Relaxed surfaces of Ni2Sn2Zn (P-3m1)

Miller indices refer to the conventional cell with roughly a = 4.2 Å, c = 5.2 Å. A slab's termination, or an adsorbate's site, needn't be the most stable one. Unless it was free, the lattice is the bulk crystal's, which may come from another functional.

A (11-20) slab with CO added as an adsorbate (1 C, 8 Ni, 1 O, 8 Sn and 4 Zn atoms), relaxed in RPBE with the first 10 atoms held:
22
Lattice="5.2662 0 0 0 7.5891 0 0 0 20.8523" pbc="T T F"
Sn 3.471 1.313 5.654
Sn 1.796 6.277 5.654
Zn 0 3.795 5.97
Ni 0.76 1.223 6.054
Ni 4.506 6.366 6.054
Sn 1.813 2.499 8.04
Sn 3.453 5.09 8.04
Zn 0 0 8.097
Ni 4.472 2.542 8.14
Ni 0.795 5.048 8.14
Ni 0.794 1.264 10.207
Sn 3.441 1.328 10.312
Zn 0.119 3.798 10.303
Sn 1.764 6.336 10.28
Ni 4.446 6.314 10.261
Zn 5.235 0.039 12.35
Ni 4.534 2.536 12.296
Sn 3.455 4.938 12.368
Ni 0.768 5.164 12.633
Sn 1.812 2.354 12.825
C 0.857 5.553 14.367
O 0.939 5.776 15.503

A (11-20) slab with CO added as an adsorbate (1 C, 8 Ni, 1 O, 8 Sn and 4 Zn atoms), relaxed in RPBE with the first 10 atoms held:
22
Lattice="5.2662 0 0 0 7.5891 0 0 0 20.8523" pbc="T T F"
Sn 3.471 1.313 5.654
Sn 1.796 6.277 5.654
Zn 0 3.795 5.97
Ni 0.76 1.223 6.054
Ni 4.506 6.366 6.054
Sn 1.813 2.499 8.04
Sn 3.453 5.09 8.04
Zn 0 0 8.097
Ni 4.472 2.542 8.14
Ni 0.795 5.048 8.14
Ni 0.876 1.303 10.321
Sn 3.543 1.276 10.264
Zn 0 3.794 10.266
Sn 1.727 6.31 10.267
Ni 4.394 6.283 10.324
Zn 0.003 7.588 12.443
Ni 4.746 2.632 12.46
Ni 0.526 4.958 12.461
Sn 2.077 2.136 12.751
Sn 3.197 5.442 12.753
C 0.009 3.791 13.889
O 0.013 3.791 15.075

A (11-20) slab (8 Ni, 8 Sn and 4 Zn atoms), relaxed in RPBE with the first 10 atoms held:
20
Lattice="5.2662 0 0 0 7.5891 0 0 0 20.8523" pbc="T T F"
Sn 3.471 1.313 5.654
Sn 1.796 6.277 5.654
Zn 0 3.795 5.97
Ni 0.76 1.223 6.054
Ni 4.506 6.366 6.054
Sn 1.813 2.499 8.04
Sn 3.453 5.09 8.04
Zn 0 0 8.097
Ni 4.472 2.542 8.14
Ni 0.795 5.048 8.14
Ni 0.792 1.259 10.213
Ni 4.466 6.332 10.213
Sn 3.452 1.295 10.321
Zn 0.002 3.796 10.261
Sn 1.807 6.3 10.318
Ni 4.495 2.574 12.306
Ni 0.751 5.023 12.306
Zn 5.26 7.588 12.396
Sn 1.782 2.485 12.706
Sn 3.465 5.104 12.709
